Relaxed crystal structures

Al42C18N18S (P31m), no spin, relaxed in r2SCAN:
{"group": "P31m", "cell": {"a": 5.645, "c": 32.071}, "sites": [["S", "1a", 0, 0, 0.8451], ["Al", "3c", 0.3317, 0, 0.001], ["Al", "3c", 0.3332, 0, 0.4989], ["Al", "3c", 0.3338, 0, 0.1301], ["Al", "3c", 0.3328, 0, 0.6297], ["Al", "3c", 0.3333, 0, 0.2811], ["Al", "3c", 0.3267, 0, 0.7774], ["C", "3c", 0.3323, 0, 0.0625], ["C", "3c", 0.333, 0, 0.5586], ["C", "3c", 0.3333, 0, 0.3884], ["C", "3c", 0.3577, 0, 0.8977], ["N", "3c", 0.3333, 0, 0.2239], ["N", "3c", 0.3289, 0, 0.7188], ["Al", "1a", 0, 0, 0.0735], ["Al", "2b", "1/3", "2/3", 0.0726], ["Al", "1a", 0, 0, 0.2029], ["Al", "2b", "1/3", "2/3", 0.2029], ["Al", "1a", 0, 0, 0.3586], ["Al", "2b", "1/3", "2/3", 0.3586], ["Al", "1a", 0, 0, 0.9208], ["Al", "2b", "1/3", "2/3", 0.9252], ["C", "1a", 0, 0, 0.1423], ["C", "2b", "1/3", "2/3", 0.1423], ["N", "1a", 0, 0, 0.3015], ["N", "2b", "1/3", "2/3", 0.3015], ["N", "1a", 0, 0, 0.9796], ["N", "2b", "1/3", "2/3", 0.9829], ["Al", "3c", 0.6663, 0, 0.5721], ["Al", "3c", 0.6659, 0, 0.7004], ["Al", "3c", 0.6292, 0, 0.8588], ["Al", "3c", 0.6666, 0, 0.4201], ["C", "3c", 0.666, 0, 0.6385], ["N", "3c", 0.6402, 0, 0.7959], ["N", "3c", 0.6666, 0, 0.4763]]}

Al42C18ON18 (P31m), no spin, relaxed in r2SCAN:
{"group": "P31m", "cell": {"a": 5.612, "c": 31.906}, "sites": [["O", "1a", 0, 0, 0.8464], ["Al", "3c", 0.333, 0, -0.0024], ["Al", "3c", 0.3332, 0, 0.5001], ["Al", "3c", 0.3338, 0, 0.1276], ["Al", "3c", 0.3329, 0, 0.6344], ["Al", "3c", 0.3333, 0, 0.2806], ["Al", "3c", 0.3278, 0, 0.7811], ["C", "3c", 0.3326, 0, 0.0602], ["C", "3c", 0.3331, 0, 0.5601], ["C", "3c", 0.3333, 0, 0.3888], ["C", "3c", 0.3555, 0, 0.8941], ["N", "3c", 0.3333, 0, 0.2232], ["N", "3c", 0.3308, 0, 0.7213], ["Al", "1a", 0, 0, 0.0702], ["Al", "2b", "1/3", "2/3", 0.0694], ["Al", "1a", 0, 0, 0.2018], ["Al", "2b", "1/3", "2/3", 0.2019], ["Al", "1a", 0, 0, 0.3587], ["Al", "2b", "1/3", "2/3", 0.3587], ["Al", "1a", 0, 0, 0.9191], ["Al", "2b", "1/3", "2/3", 0.9211], ["C", "1a", 0, 0, 0.1408], ["C", "2b", "1/3", "2/3", 0.1409], ["N", "1a", 0, 0, 0.3013], ["N", "2b", "1/3", "2/3", 0.3013], ["N", "1a", 0, 0, 0.9781], ["N", "2b", "1/3", "2/3", 0.9801], ["Al", "3c", 0.6664, 0, 0.5752], ["Al", "3c", 0.6658, 0, 0.7045], ["Al", "3c", 0.6874, 0, 0.8581], ["Al", "3c", 0.6666, 0, 0.4207], ["C", "3c", 0.6662, 0, 0.6413], ["N", "3c", 0.6506, 0, 0.7978], ["N", "3c", 0.6666, 0, 0.4772]]}

Al28C21P (R3), no spin, relaxed in r2SCAN:
{"group": "R3", "cell": {"a": 8.837, "c": 25.325}, "sites": [["P", "3a", 0, 0, 0.0908], ["C", "3a", 0, 0, 0.6661], ["C", "9b", 0.2439, 0.0503, -0.0029], ["C", "9b", 0.5234, 0.9045, -0.0022], ["Al", "3a", 0, 0, 0.3718], ["Al", "9b", 0.7577, 0.9538, 0.0329], ["Al", "9b", 0.4766, 0.0953, 0.0391], ["C", "3a", 0, 0, 0.4495], ["C", "9b", 0.7861, 0.9586, 0.1138], ["C", "9b", 0.4872, 0.0928, 0.1166], ["Al", "3a", 0, 0, 0.7987], ["Al", "9b", 0.2618, 0.0504, 0.1378], ["Al", "9b", 0.5321, 0.903, 0.1317], ["Al", "3a", 0, 0, 0.536], ["Al", "9b", 0.7647, 0.9538, 0.212], ["Al", "9b", 0.4853, 0.0943, 0.2084], ["C", "3a", 0, 0, 0.8847], ["C", "9b", 0.2424, 0.0477, 0.2174], ["C", "9b", 0.5265, 0.901, 0.2164], ["Al", "3a", 0, 0, 0.9613], ["Al", "9b", 0.2386, 0.0435, 0.2954], ["Al", "9b", 0.5183, 0.8972, 0.2942]]}

Al28C21F (R3), no spin, relaxed in r2SCAN:
{"group": "R3", "cell": {"a": 8.857, "c": 25.123}, "sites": [["F", "3a", 0, 0, 0.0529], ["C", "3a", 0, 0, 0.6672], ["C", "9b", 0.2498, 0.0494, -0.0039], ["C", "9b", 0.5251, 0.9037, 0], ["Al", "3a", 0, 0, 0.3726], ["Al", "9b", 0.7665, 0.9518, 0.0401], ["Al", "9b", 0.476, 0.0942, 0.039], ["C", "3a", 0, 0, 0.4498], ["C", "9b", 0.7566, 0.951, 0.118], ["C", "9b", 0.4756, 0.0956, 0.1164], ["Al", "3a", 0, 0, 0.7968], ["Al", "9b", 0.2381, 0.0481, 0.1315], ["Al", "9b", 0.5211, 0.9045, 0.1308], ["Al", "3a", 0, 0, 0.537], ["Al", "9b", 0.7598, 0.9516, 0.203], ["Al", "9b", 0.4757, 0.095, 0.2039], ["C", "3a", 0, 0, 0.883], ["C", "9b", 0.2373, 0.0479, 0.2166], ["C", "9b", 0.5225, 0.9042, 0.2171], ["Al", "3a", 0, 0, 0.9596], ["Al", "9b", 0.2371, 0.0453, 0.2937], ["Al", "9b", 0.5214, 0.9043, 0.2941]]}
